Relaxed structures from a DFT study of NH2NH adsorbed on Ru(0001) precovered with 1.9 chd per nm²

They can include metastable forms and reference structures, such as a clean host or a free molecule. Learned potentials proposed many of the starting structures, and made any amorphous part.

A slab (C18H27N2Ru100), relaxed in rev-vdW-DF2 with the first 50 atoms held:
147
Lattice="13.5531 0 0 -6.7765 11.7373 0 0 0 22.5" pbc="T T F"
Ru 0 1.565 6
Ru 2.711 1.565 6
Ru 5.421 1.565 6
Ru 8.132 1.565 6
Ru 10.842 1.565 6
Ru -1.355 3.912 6
Ru 1.355 3.912 6
Ru 4.066 3.912 6
Ru 6.777 3.912 6
Ru 9.487 3.912 6
Ru -2.711 6.26 6
Ru 0 6.26 6
Ru 2.711 6.26 6
Ru 5.421 6.26 6
Ru 8.132 6.26 6
Ru -4.066 8.607 6
Ru -1.355 8.607 6
Ru 1.355 8.607 6
Ru 4.066 8.607 6
Ru 6.776 8.607 6
Ru -5.421 10.955 6
Ru -2.711 10.955 6
Ru 0 10.955 6
Ru 2.711 10.955 6
Ru 5.421 10.955 6
Ru 1.355 0.782 8.138
Ru 4.066 0.782 8.138
Ru 6.777 0.782 8.138
Ru 9.487 0.782 8.138
Ru 12.198 0.782 8.138
Ru 0 3.13 8.138
Ru 2.711 3.13 8.138
Ru 5.421 3.13 8.138
Ru 8.132 3.13 8.138
Ru 10.843 3.13 8.138
Ru -1.355 5.477 8.138
Ru 1.355 5.477 8.138
Ru 4.066 5.477 8.138
Ru 6.777 5.477 8.138
Ru 9.487 5.477 8.138
Ru -2.711 7.825 8.138
Ru 0 7.825 8.138
Ru 2.711 7.825 8.138
Ru 5.421 7.825 8.138
Ru 8.132 7.825 8.138
Ru -4.066 10.172 8.138
Ru -1.355 10.172 8.138
Ru 1.355 10.172 8.138
Ru 4.066 10.172 8.138
Ru 6.777 10.172 8.138
Ru 5.431 6.265 10.242
Ru 2.707 10.945 10.244
Ru -5.429 10.962 10.243
Ru 2.709 1.548 10.284
Ru -0.004 1.556 10.282
Ru 5.421 1.56 10.269
Ru 8.136 1.563 10.277
Ru 10.845 1.569 10.27
Ru -1.363 3.917 10.255
Ru 1.351 3.92 10.282
Ru 4.058 3.918 10.277
Ru 6.769 3.922 10.285
Ru 9.495 3.91 10.281
Ru -0.003 6.249 10.253
Ru -2.701 6.26 10.253
Ru 2.702 6.263 10.267
Ru 8.129 6.268 10.28
Ru -4.063 8.598 10.267
Ru -1.361 8.595 10.281
Ru 1.362 8.607 10.28
Ru 4.068 8.603 10.283
Ru 6.778 8.61 10.283
Ru -2.715 10.952 10.277
Ru 0.018 10.961 10.287
Ru 5.416 10.956 10.284
Ru 1.399 0.775 12.328
Ru -0.008 3.123 12.33
Ru 2.67 3.091 12.316
Ru 8.117 3.185 12.318
Ru -1.354 5.473 12.322
Ru 6.77 5.46 12.323
Ru 9.491 5.48 12.33
Ru 0.008 7.812 12.329
Ru 5.421 7.848 12.323
Ru -1.301 10.138 12.307
Ru 1.347 10.195 12.329
Ru 4.088 10.163 12.322
Ru 6.76 10.158 12.321
Ru 4.099 0.768 12.392
Ru 6.753 0.778 12.396
Ru 9.483 0.793 12.374
Ru 12.229 0.77 12.402
Ru 10.797 3.146 12.384
Ru 5.413 3.156 12.365
Ru 1.365 5.424 12.383
Ru 4.051 5.483 12.363
Ru -2.671 7.847 12.382
Ru 8.112 7.803 12.404
Ru 2.7 7.858 12.403
Ru -4.057 10.158 12.369
N 5.426 1.007 14.034
C 9.964 1.243 14.444
N 5.395 2.409 14.416
H -0.26 2.978 14.38
C 2.048 5.149 14.443
C 3.457 5.65 14.436
H 9.505 5.79 14.387
H 0.266 7.627 14.389
C -2.764 8.56 14.448
C -3.892 9.54 14.441
C 11.141 0.398 14.488
C 10.251 2.708 14.455
C 3.581 7.096 14.484
C 8.342 8.941 14.49
C 12.468 0.932 14.582
C 8.145 7.525 14.586
C 2.444 7.961 14.586
H 9.338 3.281 14.708
H 2.02 4.069 14.688
H 4.573 7.52 14.703
H -1.81 9.066 14.697
H 7.486 9.597 14.711
H 4.223 11.065 14.706
H 13.24 0.211 14.876
H 5.438 0.394 14.859
H 4.538 2.628 14.944
H 7.136 7.216 14.883
H 2.67 8.992 14.883
H 9.083 0.868 14.986
H 6.233 2.67 14.954
H 4.223 5.095 15.002
H -3.775 10.492 14.982
C -0.866 2.343 15.1
C 9.261 6.633 15.105
C 1.12 7.426 15.106
C 11.385 3.082 15.413
H -1.997 4.171 15.413
H 0.127 5.518 15.411
C 1.15 5.927 15.411
H -2.143 6.701 15.41
C -3.001 7.393 15.412
H -0.212 2.309 15.992
H 8.908 6.088 16.001
H 0.82 7.999 16.004
H 11.071 2.803 16.442
H 1.555 5.793 16.437
H -3.082 7.809 16.44

A slab (C18H27N2Ru100), relaxed in rev-vdW-DF2 with the first 50 atoms held:
147
Lattice="13.5531 0 0 -6.7765 11.7373 0 0 0 22.5" pbc="T T F"
Ru 0 1.565 6
Ru 2.711 1.565 6
Ru 5.421 1.565 6
Ru 8.132 1.565 6
Ru 10.842 1.565 6
Ru -1.355 3.912 6
Ru 1.355 3.912 6
Ru 4.066 3.912 6
Ru 6.777 3.912 6
Ru 9.487 3.912 6
Ru -2.711 6.26 6
Ru 0 6.26 6
Ru 2.711 6.26 6
Ru 5.421 6.26 6
Ru 8.132 6.26 6
Ru -4.066 8.607 6
Ru -1.355 8.607 6
Ru 1.355 8.607 6
Ru 4.066 8.607 6
Ru 6.776 8.607 6
Ru -5.421 10.955 6
Ru -2.711 10.955 6
Ru 0 10.955 6
Ru 2.711 10.955 6
Ru 5.421 10.955 6
Ru 1.355 0.782 8.138
Ru 4.066 0.782 8.138
Ru 6.777 0.782 8.138
Ru 9.487 0.782 8.138
Ru 12.198 0.782 8.138
Ru 0 3.13 8.138
Ru 2.711 3.13 8.138
Ru 5.421 3.13 8.138
Ru 8.132 3.13 8.138
Ru 10.843 3.13 8.138
Ru -1.355 5.477 8.138
Ru 1.355 5.477 8.138
Ru 4.066 5.477 8.138
Ru 6.777 5.477 8.138
Ru 9.487 5.477 8.138
Ru -2.711 7.825 8.138
Ru 0 7.825 8.138
Ru 2.711 7.825 8.138
Ru 5.421 7.825 8.138
Ru 8.132 7.825 8.138
Ru -4.066 10.172 8.138
Ru -1.355 10.172 8.138
Ru 1.355 10.172 8.138
Ru 4.066 10.172 8.138
Ru 6.777 10.172 8.138
Ru 5.416 6.259 10.25
Ru -5.427 10.955 10.249
Ru -0.006 1.557 10.287
Ru 2.712 1.558 10.276
Ru 5.417 1.562 10.255
Ru 8.135 1.568 10.285
Ru 10.843 1.551 10.284
Ru -1.349 3.913 10.279
Ru 1.351 3.92 10.283
Ru 4.062 3.925 10.26
Ru 6.779 3.926 10.294
Ru 9.48 3.921 10.27
Ru -2.708 6.259 10.274
Ru -0.004 6.268 10.258
Ru 2.696 6.253 10.29
Ru 8.134 6.25 10.262
Ru -4.07 8.602 10.284
Ru -1.343 8.604 10.268
Ru 1.355 8.612 10.255
Ru 4.069 8.613 10.283
Ru 6.798 8.598 10.278
Ru 5.419 10.948 10.259
Ru -2.715 10.963 10.273
Ru 0.015 10.961 10.25
Ru 2.718 10.961 10.262
Ru 1.394 0.773 12.334
Ru 0.034 3.079 12.318
Ru 2.69 3.123 12.319
Ru 5.397 3.144 12.349
Ru 8.135 3.131 12.308
Ru 10.858 3.156 12.321
Ru -1.354 5.455 12.34
Ru 4.063 5.463 12.315
Ru 9.537 5.489 12.345
Ru 5.414 7.836 12.313
Ru -2.68 7.88 12.303
Ru 2.717 7.851 12.317
Ru -4.051 10.19 12.329
Ru -1.36 10.151 12.3
Ru 1.347 10.184 12.306
Ru 4.085 10.18 12.337
Ru 6.829 10.17 12.31
Ru 4.083 0.763 12.402
Ru 6.727 0.767 12.371
Ru 12.227 0.761 12.434
Ru 1.349 5.437 12.447
Ru 8.188 7.838 12.445
Ru 9.455 0.841 12.475
Ru 6.75 5.47 12.48
Ru 0.005 7.884 12.491
N 5.42 1.005 14.028
H 10.824 3.408 14.244
C -0.003 5.776 14.34
C 8.575 6.509 14.335
H 2.895 7.973 14.255
H 5.243 7.963 14.252
N 5.39 2.407 14.41
C 4.365 11.502 14.374
C 9.767 0.212 14.533
H -0.82 5.038 14.496
C 7.524 5.505 14.506
H 9.623 6.158 14.476
C -0.358 7.184 14.518
H 4.558 10.416 14.521
C 12.236 0.683 14.606
C 9.488 1.617 14.58
C 1.35 5.34 14.617
C 6.157 5.926 14.587
C 8.295 7.901 14.614
C 0.674 8.173 14.602
H 5.388 0.388 14.849
H 13.186 0.216 14.892
H 8.485 1.88 14.936
H 4.518 2.628 14.913
H 1.458 4.288 14.907
H 7.828 4.516 14.866
H -1.37 7.417 14.863
H -4.394 8.515 14.895
H 2.239 11.219 14.851
C 10.583 2.583 15
H 6.209 2.656 14.982
H 5.443 5.18 14.952
C 5.838 7.352 15.01
C 2.075 7.755 15.017
H 0.36 9.156 14.967
C 11.89 1.91 15.425
H -0.834 2.637 15.392
H 3.243 5.973 15.432
C 2.188 6.29 15.446
C 7.055 8.177 15.434
H 6.809 9.252 15.4
H 10.2 3.215 15.825
H 5.106 7.319 15.84
H 2.411 8.415 15.841
H 11.785 1.592 16.484
H 1.846 6.213 16.5
H 7.285 7.936 16.493

A slab (C18H27N2Ru100), relaxed in rev-vdW-DF2 with the first 50 atoms held:
147
Lattice="13.5531 0 0 -6.7765 11.7373 0 0 0 22.5" pbc="T T F"
Ru 0 1.565 6
Ru 2.711 1.565 6
Ru 5.421 1.565 6
Ru 8.132 1.565 6
Ru 10.842 1.565 6
Ru -1.355 3.912 6
Ru 1.355 3.912 6
Ru 4.066 3.912 6
Ru 6.777 3.912 6
Ru 9.487 3.912 6
Ru -2.711 6.26 6
Ru 0 6.26 6
Ru 2.711 6.26 6
Ru 5.421 6.26 6
Ru 8.132 6.26 6
Ru -4.066 8.607 6
Ru -1.355 8.607 6
Ru 1.355 8.607 6
Ru 4.066 8.607 6
Ru 6.776 8.607 6
Ru -5.421 10.955 6
Ru -2.711 10.955 6
Ru 0 10.955 6
Ru 2.711 10.955 6
Ru 5.421 10.955 6
Ru 1.355 0.782 8.138
Ru 4.066 0.782 8.138
Ru 6.777 0.782 8.138
Ru 9.487 0.782 8.138
Ru 12.198 0.782 8.138
Ru 0 3.13 8.138
Ru 2.711 3.13 8.138
Ru 5.421 3.13 8.138
Ru 8.132 3.13 8.138
Ru 10.843 3.13 8.138
Ru -1.355 5.477 8.138
Ru 1.355 5.477 8.138
Ru 4.066 5.477 8.138
Ru 6.777 5.477 8.138
Ru 9.487 5.477 8.138
Ru -2.711 7.825 8.138
Ru 0 7.825 8.138
Ru 2.711 7.825 8.138
Ru 5.421 7.825 8.138
Ru 8.132 7.825 8.138
Ru -4.066 10.172 8.138
Ru -1.355 10.172 8.138
Ru 1.355 10.172 8.138
Ru 4.066 10.172 8.138
Ru 6.777 10.172 8.138
Ru 5.43 6.266 10.242
Ru 2.712 10.945 10.245
Ru -5.421 10.96 10.25
Ru -0.005 1.554 10.28
Ru 2.705 1.55 10.285
Ru 5.422 1.562 10.266
Ru 8.136 1.558 10.276
Ru 10.845 1.568 10.27
Ru -1.361 3.917 10.257
Ru 1.35 3.921 10.283
Ru 4.057 3.918 10.278
Ru 6.766 3.923 10.282
Ru 9.494 3.907 10.281
Ru -2.703 6.251 10.252
Ru -0.003 6.255 10.253
Ru 2.702 6.263 10.266
Ru 8.134 6.261 10.274
Ru -4.066 8.61 10.265
Ru -1.363 8.598 10.285
Ru 1.359 8.606 10.285
Ru 4.068 8.604 10.285
Ru 6.785 8.601 10.29
Ru -2.716 10.955 10.27
Ru 0.019 10.959 10.287
Ru 5.418 10.955 10.283
Ru 1.403 0.773 12.329
Ru -0.006 3.123 12.33
Ru 2.67 3.094 12.317
Ru 8.116 3.186 12.316
Ru -1.352 5.47 12.323
Ru 6.771 5.453 12.322
Ru 9.486 5.459 12.325
Ru -0.003 7.819 12.333
Ru 5.42 7.846 12.32
Ru -1.315 10.155 12.305
Ru 1.352 10.195 12.33
Ru 4.086 10.166 12.322
Ru 6.78 10.156 12.328
Ru 4.102 0.771 12.39
Ru 6.752 0.775 12.393
Ru 9.484 0.793 12.376
Ru 12.229 0.771 12.408
Ru 10.794 3.15 12.38
Ru 5.415 3.162 12.36
Ru 1.361 5.427 12.383
Ru 4.049 5.484 12.363
Ru -2.716 7.832 12.37
Ru 8.103 7.805 12.392
Ru 2.694 7.856 12.404
Ru -4.021 10.188 12.392
N 5.426 1.017 14.032
C 9.966 1.256 14.445
N 5.398 2.418 14.412
H -0.267 3.016 14.367
C 2.043 5.149 14.443
C 3.456 5.639 14.438
H 0.285 7.659 14.41
H 7.026 9.869 14.402
C 11.15 0.419 14.495
C 10.243 2.723 14.451
C 3.593 7.083 14.481
C 9.269 7.379 14.472
C -3.139 8.262 14.451
C -3.473 9.717 14.463
C 12.472 0.963 14.586
C 7.923 7.87 14.571
C 2.464 7.958 14.588
H 9.328 3.293 14.7
H 2.007 4.069 14.686
H 9.444 6.311 14.68
H 4.591 7.498 14.696
H -2.577 10.31 14.723
H 4.239 11.087 14.722
H 13.248 0.254 14.891
H 5.434 0.405 14.859
H 4.543 2.64 14.942
H 6.238 2.679 14.948
H 7.185 7.112 14.863
H 2.701 8.987 14.884
H 9.086 0.88 14.989
H 4.219 5.078 15.001
H -2.245 7.915 14.989
C -0.87 2.38 15.09
C 1.14 7.434 15.117
C 7.662 9.264 15.118
C 11.378 3.112 15.403
H -2.014 4.203 15.393
H 0.124 5.537 15.41
C 1.152 5.933 15.413
C -4.615 10.046 15.43
H -4.819 11.13 15.437
H -0.213 2.357 15.98
H 0.86 8.004 16.024
H 7.02 9.195 16.017
H 11.07 2.838 16.435
H 1.555 5.787 16.439
H -4.284 9.77 16.454

A slab (C18H27N2Ru100), relaxed in rev-vdW-DF2 with the first 50 atoms held:
147
Lattice="13.5531 0 0 -6.7765 11.7373 0 0 0 22.5" pbc="T T F"
Ru 0 1.565 6
Ru 2.711 1.565 6
Ru 5.421 1.565 6
Ru 8.132 1.565 6
Ru 10.842 1.565 6
Ru -1.355 3.912 6
Ru 1.355 3.912 6
Ru 4.066 3.912 6
Ru 6.777 3.912 6
Ru 9.487 3.912 6
Ru -2.711 6.26 6
Ru 0 6.26 6
Ru 2.711 6.26 6
Ru 5.421 6.26 6
Ru 8.132 6.26 6
Ru -4.066 8.607 6
Ru -1.355 8.607 6
Ru 1.355 8.607 6
Ru 4.066 8.607 6
Ru 6.776 8.607 6
Ru -5.421 10.955 6
Ru -2.711 10.955 6
Ru 0 10.955 6
Ru 2.711 10.955 6
Ru 5.421 10.955 6
Ru 1.355 0.782 8.138
Ru 4.066 0.782 8.138
Ru 6.777 0.782 8.138
Ru 9.487 0.782 8.138
Ru 12.198 0.782 8.138
Ru 0 3.13 8.138
Ru 2.711 3.13 8.138
Ru 5.421 3.13 8.138
Ru 8.132 3.13 8.138
Ru 10.843 3.13 8.138
Ru -1.355 5.477 8.138
Ru 1.355 5.477 8.138
Ru 4.066 5.477 8.138
Ru 6.777 5.477 8.138
Ru 9.487 5.477 8.138
Ru -2.711 7.825 8.138
Ru 0 7.825 8.138
Ru 2.711 7.825 8.138
Ru 5.421 7.825 8.138
Ru 8.132 7.825 8.138
Ru -4.066 10.172 8.138
Ru -1.355 10.172 8.138
Ru 1.355 10.172 8.138
Ru 4.066 10.172 8.138
Ru 6.777 10.172 8.138
Ru -1.363 3.914 10.241
Ru 2.713 10.961 10.245
Ru 0.009 1.568 10.267
Ru 2.709 1.565 10.28
Ru 5.419 1.56 10.26
Ru 8.136 1.555 10.28
Ru 10.857 1.552 10.292
Ru 1.341 3.902 10.283
Ru 4.056 3.91 10.278
Ru 6.774 3.9 10.273
Ru 9.475 3.916 10.287
Ru -2.716 6.252 10.264
Ru -0.011 6.254 10.251
Ru 2.711 6.267 10.281
Ru 5.416 6.26 10.26
Ru 8.137 6.259 10.281
Ru -4.063 8.597 10.256
Ru -1.347 8.595 10.271
Ru 1.351 8.597 10.265
Ru 4.066 8.603 10.275
Ru 6.784 8.595 10.281
Ru -5.428 10.948 10.258
Ru -2.723 10.96 10.273
Ru 0.003 10.951 10.28
Ru 5.421 10.965 10.293
Ru 9.448 0.777 12.332
Ru 8.152 3.092 12.32
Ru 10.836 3.11 12.32
Ru 2.711 3.177 12.322
Ru -1.341 5.488 12.308
Ru 1.362 5.473 12.322
Ru 4.058 5.456 12.323
Ru 6.732 5.487 12.327
Ru -2.726 7.822 12.338
Ru 5.422 7.829 12.32
Ru -1.408 10.137 12.299
Ru 6.753 10.118 12.316
Ru -4.069 10.21 12.308
Ru 4.09 10.161 12.321
Ru 1.393 0.719 12.364
Ru 12.215 0.738 12.431
Ru 4.08 0.765 12.399
Ru 6.752 0.774 12.382
Ru 5.413 3.144 12.361
Ru -0.049 7.848 12.383
Ru 2.731 7.802 12.402
Ru 8.14 7.851 12.426
Ru 1.353 10.156 12.359
Ru -0.003 3.178 12.48
Ru 9.427 5.423 12.465
N 5.42 0.995 14.025
H 10.648 3.134 14.249
H 6.447 5.422 14.229
C 0.085 1.131 14.302
H 0.947 0.423 14.43
N 5.433 2.396 14.411
H 1.379 5.858 14.435
C -4.025 7.413 14.354
C 0.056 8.625 14.436
C 1.18 9.607 14.437
C 0.379 2.546 14.514
C 9.783 5.991 14.527
H -3.16 8.102 14.497
C 2.501 9.017 14.481
C 12.316 0.616 14.598
C -0.699 3.478 14.6
C 8.674 5.085 14.562
C 2.702 7.602 14.59
C 8.204 7.946 14.594
H -0.899 9.135 14.677
H 3.356 9.681 14.688
H 5.401 0.38 14.848
H 4.587 2.647 14.942
H 6.285 2.622 14.943
H 1.384 2.819 14.85
H 8.89 4.071 14.912
H -2.775 5.688 14.866
H 3.714 7.3 14.882
H 8.175 9.003 14.882
H 5.503 11.295 14.884
C 11.478 2.982 15.015
H -0.442 4.476 14.968
C 7.303 5.596 14.972
H 1.058 10.564 14.966
C 1.593 6.717 15.137
H 6.243 7.451 15.349
H 10.392 1.152 15.419
C 11.435 1.513 15.44
H -0.565 6.777 15.421
C 7.276 7.064 15.401
C 0.292 7.472 15.419
H 11.105 3.619 15.839
H 6.932 4.962 15.803
H 1.95 6.21 16.054
H 0.358 7.904 16.44
H 11.778 1.446 16.493
H 7.587 7.12 16.466
